Relaxed point defects in Ag2CdSnSeS3 (Cm)

Each is one defect in a periodic cell, named by the atoms that it adds and removes. Nearby atoms may have rearranged, and its site needn't be the most stable one. Unless it was free, the lattice is the bulk crystal's, which may come from another functional.

Ag in place of one Sn atom (Ag13Cd6S18Se6Sn5, charge -2, atomic moments summing to 0.8 μB), relaxed in r2SCAN:
48
Lattice="8.2332 -4.0723 -6.0309 -8.2772 4.0723 -6.0386 8.2552 8.1447 0.0038" pbc="T T T"
S 2.03 2.102 -10.592
S 6.118 6.202 -10.597
Cd 6.157 3.975 -9.243
Cd 2.18 -0.013 -9.078
Sn 2.001 4.053 -9.142
Sn 6.115 8.14 -9.142
S 0.03 4.07 -7.725
S 8.261 4.079 -7.712
S 4.128 8.128 -7.743
S 4.157 0.007 -7.599
Se -4.284 4.079 -7.59
Se 4.012 4.074 -7.595
Se 12.254 4.085 -7.587
Se 8.158 8.132 -7.642
Se -0.14 8.159 -7.608
Se 8.038 -0.003 -7.533
Ag 8.229 2.109 -6.062
Ag 8.19 5.992 -6.05
Ag 8.258 -2.097 -6.036
Ag 4.07 -1.848 -6.001
Ag 4.053 1.86 -6
Ag 12.355 1.898 -6.049
Ag -0.072 2.144 -6.042
Ag -0.059 5.968 -6.025
Ag 4.082 6.246 -6.033
Ag -4.12 6.314 -6.04
Ag 4.107 10.01 -6.026
Ag -0.041 10.325 -6.023
S -2.11 2.062 -4.67
S -2.105 6.072 -4.662
S 6.152 -2.136 -4.565
S 10.284 1.939 -4.564
S 6.147 2.142 -4.563
S 6.142 6.018 -4.561
S 2.017 6.205 -4.559
S 2.021 10.091 -4.563
S 1.986 1.979 -4.539
S 10.239 6.211 -4.546
Ag -2.198 4.06 -3.175
Cd 6.166 8.241 -3.202
Sn 1.97 0.026 -3.093
Cd 6.16 0.002 -3.12
Sn 6.102 4.082 -3.105
Cd 10.281 4.071 -3.134
Sn 1.997 8.148 -3.094
Cd 1.874 4.096 -3.027
S 0.011 0.002 -1.668
S 4.116 4.099 -1.725

Cd in place of one S atom (Ag12Cd7S17Se6Sn6, charge +2), loosely relaxed in r2SCAN:
48
Lattice="8.2332 -4.0723 -6.0309 -8.2772 4.0723 -6.0386 8.2552 8.1447 0.0038" pbc="T T T"
S 2.068 2.258 -10.789
S 6.181 6.217 -10.57
Cd 1.272 0.182 -9.732
Cd 6.146 4.012 -9.236
Sn 1.988 4.109 -9.186
Sn 5.982 8.124 -9.076
Cd 3.838 -1.437 -8.533
S 0.028 4.112 -7.792
Se 4.02 3.908 -7.662
S 8.225 4.035 -7.714
Se 12.28 4.116 -7.695
Se 8.036 0.027 -7.568
Se -4.24 4.05 -7.574
S 4.049 8.128 -7.65
Se 8.08 8.081 -7.615
Se -0.157 8.219 -7.455
Ag 0.07 2.181 -6.255
Ag 4.108 6.093 -6.154
Ag 8.184 -2.158 -6.068
Ag 0.055 5.941 -6.077
Ag 8.098 5.906 -6.058
Ag -4.014 6.276 -6.148
Ag 12.43 1.814 -5.95
Ag 8.325 2.154 -6.028
Ag 4.29 10.05 -6.002
Ag 0.046 10.424 -5.929
Ag 12.239 5.725 -5.617
Ag 4.083 2.434 -5.511
S -1.884 2.138 -4.649
S -2.025 5.994 -4.645
S 6.093 6.006 -4.568
S 2.074 6.12 -4.601
S 6.171 -2.151 -4.531
S 1.921 1.933 -4.544
S 10.345 2.022 -4.548
S 6.284 2.193 -4.504
S 10.118 6.215 -4.542
S 2.173 10.067 -4.482
Cd 6.349 8.152 -3.254
Sn 2.024 0.007 -3.072
Cd 6.146 0.029 -3.139
Cd 1.949 4.04 -3.07
Sn -2.198 4.106 -3.126
Cd 10.196 4.103 -3.052
Sn 1.894 7.99 -3.121
Sn 6.151 4.13 -3.023
S 4.125 4.155 -1.693
S 0.06 -0.005 -1.648

Cd in place of one S atom (Ag12Cd7S17Se6Sn6, charge -2), loosely relaxed in r2SCAN:
48
Lattice="8.2332 -4.0723 -6.0309 -8.2772 4.0723 -6.0386 8.2552 8.1447 0.0038" pbc="T T T"
Cd 1.863 1.93 -11.247
S 6.112 6.262 -10.495
Cd 2.12 0.006 -9.419
Sn 1.911 4.03 -9.192
Sn 10.106 3.929 -9.032
Cd 5.978 4.144 -9.025
Sn 6.139 8.17 -8.996
Sn 6.321 0.182 -8.866
S 4.032 -0.018 -7.733
Se -0.01 0.092 -7.606
Se -4.371 3.937 -7.626
S 8.147 3.936 -7.604
Se 12.216 4.013 -7.598
S -0.047 4.285 -7.593
Se -0.086 8.108 -7.596
S 4.177 8.205 -7.58
Se 3.876 4.267 -7.452
Se 8.955 -0.404 -6.837
Ag -3.795 6.191 -6.531
Ag 7.453 -2.521 -6.394
Ag 4.055 1.956 -6.215
Ag 8.28 6.012 -6.158
Ag 4.174 -1.897 -6.117
Ag -0.155 2.312 -6.039
Ag -0.127 10.239 -6.003
Ag 12.31 1.909 -5.918
Ag 8.261 2.012 -5.926
Ag -0.377 6.042 -5.79
Ag 3.912 6.349 -5.828
Ag 4.01 10.026 -5.804
S 6.173 6.036 -4.686
S 1.992 1.976 -4.615
S 6.078 2.135 -4.593
S 10.293 6.233 -4.615
S -2.166 2.268 -4.514
S 1.82 6.055 -4.466
S -2.49 6.196 -4.486
S 1.877 9.891 -4.491
S 6.069 -2.089 -4.425
S 10.32 2.146 -4.43
Cd 6.015 8.218 -3.313
Sn 1.921 0.034 -3.19
Sn 6.249 4.128 -3.195
Cd 10.389 4.206 -3.055
Cd 6.192 0.104 -3.019
Cd 2.074 3.955 -3.007
S 8.149 7.887 -1.863
S 4.314 4.241 -1.756

Cd in place of one S atom (Ag12Cd7S17Se6Sn6, charge -4), relaxed in r2SCAN:
48
Lattice="8.2332 -4.0723 -6.0309 -8.2772 4.0723 -6.0386 8.2552 8.1447 0.0038" pbc="T T T"
Cd 2.083 2.586 -11.424
S 5.959 6.29 -10.503
Cd 1.895 0.188 -9.916
Sn 2.013 4.218 -9.186
Cd 6.03 4.15 -9.075
Sn 5.938 8.24 -9.032
Sn 5.983 0.194 -8.559
S 3.49 0.018 -7.856
Se -0.063 0.233 -7.862
Se -4.139 3.826 -7.872
S 8.275 4.034 -7.669
Se 12.35 3.983 -7.651
S 0.006 4.257 -7.698
Se -0.402 8.127 -7.63
S 4.008 8.243 -7.57
Se 3.949 4.245 -7.444
Se 8.428 -0.376 -6.91
Ag 8.457 6.224 -6.383
Ag 4.127 -1.798 -6.259
Ag 4.025 1.823 -6.197
Ag 12.16 1.77 -6.124
Ag -0.113 2.264 -6.078
Ag -0.28 10.187 -5.99
Ag 8.336 2.122 -5.939
Ag -0.044 6.087 -5.907
Ag 8.085 -2.981 -5.836
Ag 4.083 6.332 -5.783
Ag 4.176 10.11 -5.776
Ag -3.984 5.028 -5.577
S 6.4 6.23 -4.861
S 6.083 2.203 -4.753
S 6.063 -2.132 -4.608
S 10.318 6.262 -4.642
S 1.906 9.835 -4.637
S 1.982 2.083 -4.51
S 10.34 2.322 -4.388
S -2.058 2.388 -4.434
S 2.012 5.955 -4.355
S -2.089 6.096 -4.39
Cd 6.183 8.25 -3.416
Cd 6.365 0.188 -3.318
Sn 2.021 0.058 -3.212
Sn 5.671 4.299 -3.217
Sn 1.997 8.019 -3.057
Cd 10.075 4.353 -2.935
Cd 2.138 3.946 -2.65
S 8.282 7.898 -1.883
S 3.962 3.519 -0.939

Cd in place of one S atom (Ag12Cd7S17Se6Sn6, charge -1, atomic moments summing to 0.6 μB), loosely relaxed in r2SCAN:
48
Lattice="8.2332 -4.0723 -6.0309 -8.2772 4.0723 -6.0386 8.2552 8.1447 0.0038" pbc="T T T"
Cd 1.937 2.11 -11.184
S 6.097 6.258 -10.506
Cd 2.09 -0.027 -9.32
Sn 1.939 4.06 -9.07
Sn 10.105 3.962 -9.028
Cd 5.99 4.141 -9.036
Sn 6.118 8.165 -9.015
Sn 6.348 0.185 -8.902
S 4.074 -0.005 -7.766
Se -0.029 0.094 -7.623
Se -4.392 3.929 -7.628
S 8.15 3.907 -7.603
Se 12.206 4.011 -7.598
S -0.055 4.274 -7.595
Se -0.088 8.132 -7.6
S 4.175 8.208 -7.582
Se 3.907 4.254 -7.416
Se 8.985 -0.454 -6.856
Ag -3.787 6.161 -6.547
Ag 7.515 -2.594 -6.326
Ag 4.028 1.919 -6.197
Ag 8.268 5.996 -6.168
Ag 4.151 -1.875 -6.131
Ag -0.143 2.306 -6.038
Ag -0.127 10.276 -6.001
Ag 8.252 1.948 -5.927
Ag 12.284 1.885 -5.924
Ag -0.421 6.088 -5.821
Ag 3.882 6.382 -5.823
Ag 4.049 10.027 -5.811
S 6.161 6.034 -4.709
S 1.988 1.99 -4.62
S 6.076 2.129 -4.598
S 10.288 6.222 -4.629
S -2.143 2.266 -4.516
S 1.788 6.089 -4.459
S -2.529 6.187 -4.494
S 1.89 9.924 -4.518
S 6.068 -2.091 -4.441
S 10.31 2.077 -4.396
Cd 5.996 8.21 -3.329
Sn 1.908 0.036 -3.214
Sn 6.256 4.131 -3.21
Cd 10.384 4.201 -3.056
Cd 6.178 0.098 -3.036
Cd 2.11 3.982 -3.025
S 8.142 7.878 -1.884
S 4.333 4.237 -1.76

Cd in place of one Se atom (Ag12Cd7S18Se5Sn6, charge +2), loosely relaxed in r2SCAN:
48
Lattice="8.2332 -4.0723 -6.0309 -8.2772 4.0723 -6.0386 8.2552 8.1447 0.0038" pbc="T T T"
S 1.948 2.145 -10.647
S 5.997 6.213 -10.639
Cd 2.427 0.012 -9.442
Cd 6.049 4.085 -9.203
Sn 6.066 8.13 -9.159
Sn 1.961 4.067 -9.132
S -0.054 3.946 -7.761
S 8.206 4.197 -7.773
S 4.205 0.023 -7.696
S 4.12 8.157 -7.709
Se 8.168 0.002 -7.569
Se 12.217 4.041 -7.602
Se -4.299 4.082 -7.576
Se 3.952 4.086 -7.568
Se -0.14 8.159 -7.576
Cd 0.063 -0.003 -7.297
Ag 4.075 -1.929 -6.119
Ag 12.215 1.844 -6.082
Ag 8.237 2.267 -6.13
Ag -0.065 5.898 -6.145
Ag 8.127 -2.204 -6.008
Ag 4.204 1.935 -6.031
Ag -4.143 6.246 -6.013
Ag 4.016 6.297 -6.038
Ag 4.059 10.033 -6.048
Ag -0.156 10.355 -6.009
Ag 0.025 2.455 -5.806
Ag 8.26 5.67 -5.804
S 6.064 -2.147 -4.579
S 2.087 1.908 -4.606
S 10.222 1.938 -4.558
S -2.137 2.125 -4.581
S 6.22 2.124 -4.573
S -2.081 6.015 -4.585
S 6.097 6.005 -4.59
S 1.95 6.215 -4.592
S 10.311 6.231 -4.58
S 1.953 10.094 -4.61
Cd 6.076 -0.01 -3.162
Cd 2.054 4.088 -3.156
Sn 1.958 0.008 -3.066
Sn -2.049 4.089 -3.109
Sn 6.129 4.053 -3.099
Cd 10.266 4.063 -3.118
Sn 1.981 8.149 -3.126
Cd 6.141 8.127 -3.129
S -0.016 0.006 -1.684
S 4.155 4.032 -1.696

Cd in place of one Se atom (Ag12Cd7S18Se5Sn6, charge -2), loosely relaxed in r2SCAN:
48
Lattice="8.2332 -4.0723 -6.0309 -8.2772 4.0723 -6.0386 8.2552 8.1447 0.0038" pbc="T T T"
S 6.104 6.246 -10.755
S 1.727 2.075 -10.568
Cd 2.351 -0.019 -9.349
Cd 6.08 4.136 -9.349
Sn 1.94 4.079 -9.174
Sn 6.226 8.171 -9.226
Sn 5.801 -0.215 -8.999
S 4.014 8.103 -8.053
S 8.285 4.184 -7.876
S -0.024 4.007 -7.748
Se 3.982 4.213 -7.659
Se 12.331 4.04 -7.639
Se 7.956 0.265 -7.51
Se -4.265 3.968 -7.52
Se -0.202 7.924 -7.453
S 3.703 0.299 -7.348
Cd 7.095 8.101 -6.576
Ag 8.063 -2 -6.266
Ag 4.133 -1.854 -6.223
Ag 4.127 9.762 -6.182
Ag 12.281 1.813 -6.081
Ag 4.13 6.5 -6.121
Ag -0.019 10.163 -6.136
Ag 8.018 2.474 -5.989
Ag 8.616 5.727 -6.022
Ag 4.267 2.278 -5.903
Ag 0.342 2.434 -5.925
Ag -0.07 5.755 -5.854
Ag -4.246 5.934 -5.704
S -1.9 1.83 -4.99
S 6.378 6.193 -4.979
S 6.087 -2.081 -4.664
S 10.169 1.918 -4.62
S 2.075 10.079 -4.624
S 2.125 6.122 -4.541
S 10.42 6.205 -4.472
S 2.16 2.025 -4.372
S -2.131 5.966 -4.426
S 6.156 2.21 -4.342
Cd 6.236 8.092 -3.258
Cd 6.088 -0.014 -3.186
Sn 2.081 8.113 -3.166
Cd 10.009 4.017 -3.121
Sn 2.003 0.012 -3.023
Sn 5.856 4.31 -2.891
Cd 1.934 4.122 -2.834
S 8.261 8.122 -1.644
S 3.903 3.762 -1.319

Cd in place of one Ag atom (Ag11Cd7S18Se6Sn6, charge +1), relaxed in r2SCAN:
48
Lattice="8.2332 -4.0723 -6.0309 -8.2772 4.0723 -6.0386 8.2552 8.1447 0.0038" pbc="T T T"
S 1.986 2.115 -10.612
S 6.129 6.194 -10.616
Cd 6.129 4.065 -9.167
Cd 2.008 -0.049 -9.149
Sn 1.952 4.1 -9.133
Sn 6.118 8.106 -9.13
S 4.126 0.016 -7.708
S -0.01 4.066 -7.723
S 8.249 4.072 -7.722
S 4.146 8.149 -7.737
Se 8.126 0.072 -7.607
Se -4.266 4.051 -7.579
Se 3.972 4.07 -7.602
Se 12.227 4.077 -7.565
Se -0.126 8.123 -7.594
Se 8.123 8.149 -7.579
Cd 8.206 -2.094 -6.095
Ag 4.098 6.258 -6.052
Ag 4.058 -1.88 -6.043
Ag 4.07 1.913 -6.032
Ag 12.352 1.893 -6.04
Ag -0.042 2.186 -6.042
Ag 8.214 2.243 -5.988
Ag -0.034 5.951 -6.035
Ag 8.211 5.958 -6.043
Ag -4.143 6.235 -6.047
Ag 4.1 10.009 -6.031
Ag -0.031 10.272 -6.032
S 6.145 -2.129 -4.578
S 2.002 1.946 -4.565
S 10.282 1.942 -4.579
S -2.101 2.11 -4.566
S 6.126 2.141 -4.572
S -2.107 5.999 -4.568
S 6.147 6.014 -4.567
S 2.024 6.203 -4.578
S 10.259 6.215 -4.559
S 2.027 10.073 -4.575
Cd 2.094 4.08 -3.155
Sn 2.018 0.008 -3.109
Cd 6.152 0.041 -3.118
Sn -2.173 4.054 -3.124
Sn 6.129 4.078 -3.096
Cd 10.293 4.074 -3.133
Sn 1.987 8.135 -3.102
Cd 6.111 8.127 -3.129
S 0.02 -0.012 -1.662
S 4.167 4.065 -1.668

Cd in place of one Sn atom (Ag12Cd7S18Se6Sn5, charge -2), loosely relaxed in r2SCAN:
48
Lattice="8.2332 -4.0723 -6.0309 -8.2772 4.0723 -6.0386 8.2552 8.1447 0.0038" pbc="T T T"
S 2 2.104 -10.583
S 6.106 6.216 -10.6
Cd 6.151 4.017 -9.224
Cd 2.092 -0.017 -9.096
Sn 1.996 4.051 -9.142
Sn 6.094 8.153 -9.143
S 0.025 4.068 -7.727
S 8.261 4.097 -7.715
S 4.115 8.147 -7.743
S 4.069 -0.001 -7.63
Se -4.284 4.082 -7.586
Se 4.009 4.093 -7.589
Se 12.246 4.065 -7.587
Se -0.127 8.145 -7.603
Se 8.11 8.145 -7.621
Se 8.165 0.003 -7.522
Ag 8.211 2.151 -6.065
Ag 8.227 -2.138 -6.048
Ag 4.072 -1.874 -6.026
Ag 4.077 1.887 -6.036
Ag 12.335 1.883 -6.046
Ag -0.048 2.174 -6.03
Ag -0.049 5.951 -6.029
Ag 8.212 5.991 -6.042
Ag -4.146 6.293 -6.025
Ag 4.095 6.271 -6.041
Ag 4.095 10.027 -6.027
Ag -0.054 10.318 -6.034
S -2.112 2.041 -4.653
S 6.14 -2.127 -4.569
S 10.278 1.937 -4.554
S 6.152 2.13 -4.565
S 6.149 6.002 -4.563
S -2.101 6.1 -4.646
S 2.035 6.21 -4.568
S 1.999 10.085 -4.568
S 2.017 1.969 -4.545
S 10.249 6.212 -4.542
Cd 6.159 8.201 -3.187
Sn 1.972 0.027 -3.094
Cd 6.155 0 -3.118
Cd -2.147 4.067 -3.124
Cd 1.954 4.092 -3.059
Sn 6.126 4.067 -3.104
Cd 10.28 4.069 -3.14
Sn 1.994 8.147 -3.102
S 4.157 4.082 -1.715
S 8.264 8.134 -1.67

Cd in place of one Sn atom (Ag12Cd7S18Se6Sn5, charge -1, atomic moments summing to 0.8 μB), relaxed in r2SCAN:
48
Lattice="8.2332 -4.0723 -6.0309 -8.2772 4.0723 -6.0386 8.2552 8.1447 0.0038" pbc="T T T"
S 2.016 2.108 -10.594
S 6.115 6.209 -10.608
Cd 6.151 4.025 -9.21
Cd 2.093 -0.012 -9.1
Sn 1.994 4.061 -9.141
Sn 6.097 8.145 -9.146
S 0.021 4.068 -7.722
S 8.262 4.086 -7.71
S 4.123 8.139 -7.736
S 4.077 0.001 -7.625
Se -4.278 4.082 -7.593
Se 4.004 4.083 -7.589
Se 12.247 4.072 -7.59
Se 8.12 8.138 -7.622
Se -0.133 8.154 -7.608
Se 8.154 0.002 -7.528
Ag 8.214 2.138 -6.052
Ag 8.239 -2.125 -6.034
Ag 4.081 -1.869 -6.018
Ag 4.063 1.876 -6.018
Ag 12.342 1.894 -6.041
Ag -0.06 2.159 -6.03
Ag -0.053 5.965 -6.029
Ag 8.205 5.989 -6.038
Ag -4.146 6.289 -6.026
Ag 4.082 6.258 -6.031
Ag 4.096 10.028 -6.027
Ag -0.041 10.319 -6.023
S -2.113 2.04 -4.654
S -2.107 6.104 -4.651
S 6.148 -2.133 -4.576
S 10.277 1.941 -4.565
S 1.995 1.971 -4.555
S 6.14 2.135 -4.575
S 6.142 6.01 -4.574
S 2.014 6.205 -4.575
S 10.254 6.21 -4.555
S 2.019 10.088 -4.574
Cd 6.165 8.193 -3.173
Sn 1.973 0.02 -3.097
Cd 6.16 0.001 -3.126
Cd -2.151 4.07 -3.133
Cd 1.958 4.091 -3.059
Sn 6.118 4.074 -3.11
Cd 10.285 4.072 -3.136
Sn 1.993 8.146 -3.1
S 0.016 -0.005 -1.668
S 4.152 4.086 -1.707

Sn in place of one S atom (Ag12Cd6S17Se6Sn7, charge -2), loosely relaxed in r2SCAN:
48
Lattice="8.2332 -4.0723 -6.0309 -8.2772 4.0723 -6.0386 8.2552 8.1447 0.0038" pbc="T T T"
Sn 2.34 2.287 -11.346
S 6.05 6.225 -10.497
Cd 1.631 0.137 -9.52
Sn 1.973 4.094 -9.2
Cd 6.057 4.066 -9.073
Sn 5.957 8.175 -9.035
Sn 6.145 0.041 -8.721
S 3.699 0.111 -7.957
Se -4.234 3.993 -7.69
S -0.036 4.149 -7.727
S 8.237 3.949 -7.639
Se 12.256 4.084 -7.64
Se -0.151 8.149 -7.617
S 4.043 8.237 -7.569
Se 8.004 8.237 -7.55
Se 3.928 4.208 -7.5
Se 8.74 -0.536 -6.849
Ag -3.417 6.237 -6.413
Ag 3.993 -1.714 -6.284
Ag 4.042 1.861 -6.193
Ag 8.344 5.99 -6.188
Ag 8.359 1.952 -6.08
Ag -0.214 10.337 -6.065
Ag 12.295 1.946 -6.03
Ag -0.087 2.322 -5.967
Ag -0.1 5.966 -6.013
Ag 4.023 6.325 -5.896
Ag 4.002 10.143 -5.838
Ag 8.179 -3.022 -5.537
S 6.143 2.115 -4.699
S 6.245 6.053 -4.704
S 5.973 -2.192 -4.606
S 2.026 2.013 -4.562
S 10.301 6.265 -4.607
S 1.842 9.928 -4.57
S 10.324 2.156 -4.454
S -2.165 2.276 -4.528
S 1.965 6.044 -4.452
S -2.023 6.043 -4.412
Sn 6.221 4.099 -3.275
Cd 6.099 8.229 -3.311
Cd 6.222 -0.003 -3.227
Sn 1.982 0.049 -3.148
Cd 10.295 4.231 -3.069
Sn 1.935 8.048 -3.074
Cd 2.036 3.984 -2.896
S 4.347 4.187 -1.781
S 8.209 8.065 -1.822

Sn in place of one S atom (Ag12Cd6S17Se6Sn7, charge -1, atomic moments summing to 0.7 μB), relaxed in r2SCAN:
48
Lattice="8.2332 -4.0723 -6.0309 -8.2772 4.0723 -6.0386 8.2552 8.1447 0.0038" pbc="T T T"
Sn 2.188 2.305 -11.301
S 6.074 6.232 -10.503
Cd 1.773 0.063 -9.499
Sn 2.007 4.179 -9.178
Cd 6.077 4.11 -9.043
Sn 6.005 8.175 -9.027
Sn 6.207 0.03 -8.781
S 3.828 0.05 -7.915
Se -4.237 3.984 -7.691
S 0.002 4.172 -7.72
Se -0.151 0.119 -7.608
S 8.238 3.961 -7.625
Se 12.253 4.08 -7.644
Se -0.133 8.103 -7.619
S 4.095 8.22 -7.558
Se 3.941 4.203 -7.48
Se 8.744 -0.507 -6.917
Ag -3.566 6.207 -6.422
Ag 4.011 -1.772 -6.211
Ag 4.057 1.856 -6.194
Ag 8.299 6.029 -6.185
Ag -0.218 10.281 -6.091
Ag 12.319 1.946 -6.027
Ag 8.356 1.963 -6.049
Ag -0.097 2.329 -5.974
Ag -0.254 5.955 -5.948
Ag 3.974 6.315 -5.872
Ag 4.004 10.136 -5.852
Ag 8.105 -3.1 -5.604
S 6.147 2.122 -4.694
S 6.213 6.05 -4.7
S 6.021 -2.174 -4.576
S 2.034 2.015 -4.589
S 10.284 6.264 -4.612
S 1.849 9.935 -4.594
S 10.346 2.192 -4.467
S -2.162 2.271 -4.542
S 1.883 6.081 -4.477
S -2.211 6.072 -4.411
Sn 6.236 4.1 -3.264
Cd 6.096 8.221 -3.308
Cd 6.248 0.025 -3.204
Sn 1.992 0.057 -3.171
Sn 1.929 8.062 -3.066
Cd 2.076 4.006 -2.961
Cd 10.334 4.253 -3.047
S 4.342 4.188 -1.772
S 8.222 8.028 -1.844

Sn in place of one Se atom (Ag12Cd6S18Se5Sn7, charge -2), loosely relaxed in r2SCAN:
48
Lattice="8.2332 -4.0723 -6.0309 -8.2772 4.0723 -6.0386 8.2552 8.1447 0.0038" pbc="T T T"
S 2.032 2.155 -10.697
S 6.042 6.219 -10.68
Cd 1.835 -0.003 -9.189
Sn 1.977 4.062 -9.198
Cd 6.126 4.142 -9.23
Sn 6.067 0.025 -9.077
Sn 6.206 8.121 -9.055
S 4.064 0.075 -7.762
S -0.005 3.996 -7.783
S 8.262 4.136 -7.782
S 4.042 8.101 -7.818
Se 12.253 4.093 -7.663
Se -4.225 4.047 -7.586
Se 3.994 4.084 -7.626
Se -0.195 8.116 -7.558
Se 8.107 0.019 -7.542
Sn -0.021 0.014 -7.222
Ag 4.05 -1.842 -6.151
Ag 4.11 1.912 -6.052
Ag 12.262 1.949 -6.076
Ag 8.147 2.281 -6.085
Ag -0.003 5.86 -6.102
Ag 4.117 6.302 -6.081
Ag 4.182 9.929 -6.131
Ag 8.16 -2.171 -5.981
Ag -4.061 6.182 -5.994
Ag -0.056 10.303 -5.994
Ag 0.018 2.32 -5.893
Ag 8.239 5.839 -5.919
S 2.096 10.07 -4.678
S 6.039 -2.177 -4.632
S 10.201 1.959 -4.606
S -2.104 2.194 -4.565
S 6.137 5.967 -4.575
S 2.034 6.169 -4.6
S 2.099 1.99 -4.483
S 6.135 2.116 -4.542
S -2.023 6.025 -4.547
S 10.328 6.194 -4.514
Cd 6.148 -0.086 -3.208
Sn 1.997 8.164 -3.186
Cd 6.195 8.151 -3.205
Sn 2.007 0.004 -3.068
Cd 10.198 4.043 -3.108
Cd 2.011 4.122 -3.059
Sn 6.03 4.06 -3.046
S 0.015 -0.003 -1.681
S 4.081 4.028 -1.585

Sn in place of one Se atom (Ag12Cd6S18Se5Sn7, charge -1, atomic moments summing to 0.6 μB), loosely relaxed in r2SCAN:
48
Lattice="8.2332 -4.0723 -6.0309 -8.2772 4.0723 -6.0386 8.2552 8.1447 0.0038" pbc="T T T"
S 2.036 2.142 -10.705
S 6.036 6.226 -10.677
Cd 1.857 -0.002 -9.185
Sn 1.971 4.037 -9.206
Cd 6.098 4.142 -9.238
Sn 6.196 8.13 -9.072
S 4.103 0.065 -7.784
S -0.009 3.972 -7.787
S 8.245 4.176 -7.785
S 4.054 8.103 -7.804
Se 8.117 0.012 -7.552
Se -4.242 4.054 -7.583
Se 3.967 4.081 -7.623
Se 12.222 4.082 -7.641
Se -0.199 8.131 -7.567
Sn -0.01 0.002 -7.203
Ag 4.062 -1.837 -6.16
Ag 4.129 1.898 -6.07
Ag 12.247 1.935 -6.059
Ag 8.153 2.283 -6.119
Ag -0.002 5.865 -6.126
Ag 4.091 6.294 -6.077
Ag 4.179 9.941 -6.128
Ag 8.164 -2.185 -5.984
Ag -4.062 6.199 -6.011
Ag -0.061 10.321 -5.986
Ag 0.033 2.366 -5.85
Ag 8.245 5.786 -5.849
S 2.089 10.08 -4.679
S 6.046 -2.169 -4.632
S 10.185 1.938 -4.592
S 6.149 2.119 -4.554
S -2.02 6.032 -4.563
S 2.013 6.189 -4.586
S 2.12 1.978 -4.494
S -2.116 2.179 -4.548
S 6.097 5.968 -4.543
S 10.346 6.189 -4.515
Cd 6.126 -0.077 -3.208
Cd 6.176 8.15 -3.165
Sn 1.989 8.185 -3.183
Sn 2.002 -0.001 -3.072
Sn 6.056 4.041 -3.062
Cd 10.215 4.033 -3.106
Sn -2.136 4.111 -3.07
Cd 2.024 4.12 -3.075
S 0.02 -0.003 -1.679
S 4.119 4.043 -1.62

Sn in place of one Ag atom (Ag11Cd6S18Se6Sn7, charge +3), loosely relaxed in r2SCAN:
48
Lattice="8.2332 -4.0723 -6.0309 -8.2772 4.0723 -6.0386 8.2552 8.1447 0.0038" pbc="T T T"
S 1.904 2.102 -10.695
S 6.123 6.166 -10.636
Cd 6.105 4.046 -9.174
Cd 1.988 -0.148 -9.142
Sn 1.923 4.18 -9.119
Sn 6.154 8.022 -9.109
S 4.171 8.149 -7.758
S 4.09 0.063 -7.701
S 8.224 4.045 -7.736
S -0.033 4.061 -7.725
Se -4.228 3.979 -7.573
Se 3.945 4.065 -7.616
Se -0.1 8.136 -7.598
Se 8.142 8.153 -7.565
Se 8.119 0.079 -7.545
Se 12.187 4.088 -7.523
Sn 8.202 -2.044 -6.118
Ag 12.357 1.881 -6.061
Ag 8.219 5.927 -6.065
Ag -0.043 5.965 -6.05
Ag -4.137 6.165 -6.067
Ag 4.033 -1.843 -6.049
Ag 4.039 1.952 -6.007
Ag -0.045 2.194 -6.048
Ag 8.231 2.303 -5.955
Ag 4.111 6.261 -6.049
Ag 4.135 9.941 -5.998
Ag -0.039 10.239 -6.017
S 6.22 -2.133 -4.665
S 10.298 1.969 -4.599
S 6.114 2.182 -4.597
S -2.111 5.979 -4.573
S 6.171 6.037 -4.561
S 2.015 6.186 -4.586
S 10.25 6.245 -4.555
S 2.042 10.034 -4.599
S 1.972 1.971 -4.544
S -2.07 2.083 -4.542
Cd 2.195 4.098 -3.166
Sn 2.087 0.037 -3.117
Cd 6.16 0.133 -3.124
Sn -2.249 4.035 -3.149
Sn 6.149 4.099 -3.089
Cd 10.31 4.097 -3.139
Sn 1.973 8.113 -3.102
Cd 6.016 8.114 -3.115
S 4.201 4.038 -1.637
S 0.027 0.042 -1.546

Sn in place of one Ag atom (Ag11Cd6S18Se6Sn7, charge +1), loosely relaxed in r2SCAN:
48
Lattice="8.2332 -4.0723 -6.0309 -8.2772 4.0723 -6.0386 8.2552 8.1447 0.0038" pbc="T T T"
S 6.156 6.259 -10.597
S 2.125 2.197 -10.487
Cd 6.148 4.095 -9.173
Cd 2.02 -0.013 -9.106
Sn 6.05 8.144 -9.062
Sn 2.02 4.167 -9.049
S 4.151 0.024 -7.683
S 8.247 4.026 -7.703
Se 12.262 3.989 -7.651
S 0.029 4.073 -7.686
S 4.082 8.139 -7.671
Se -4.355 4.091 -7.563
Se -0.134 8.165 -7.567
Se 8.101 8.159 -7.567
Se 8.114 -0.077 -7.538
Se 4.046 4.133 -7.544
Ag 4.171 -1.99 -6.197
Ag 8.261 5.948 -6.064
Ag -4.157 6.306 -6.086
Ag -0.038 10.412 -6.075
Sn 8.187 -2.428 -5.973
Ag 4.137 1.947 -6.043
Ag 12.367 1.882 -5.973
Ag -0.027 2.179 -6.027
Ag 8.229 2.163 -5.987
Ag -0.075 5.977 -6.043
Ag 4.012 6.285 -5.965
Ag 4.037 10.042 -6.033
S 6.152 5.953 -4.67
S 10.361 6.151 -4.688
S 2.046 1.959 -4.613
S -2.129 2.174 -4.624
S -2.118 6.014 -4.557
S 10.289 1.968 -4.546
S 6.159 2.135 -4.536
S 1.952 6.18 -4.544
S 1.988 10.108 -4.547
S 5.975 -2.039 -4.415
Sn 2.06 -0.047 -3.26
Cd 6.046 8.116 -3.334
Cd 2.078 4.047 -3.126
Sn -2.162 4.068 -3.116
Sn 6.146 4.101 -3.105
Cd 10.267 4.118 -3.129
Sn 1.959 8.138 -3.105
Cd 6.142 0.122 -2.988
S 8.248 7.948 -2.003
S 4.176 4.119 -1.683
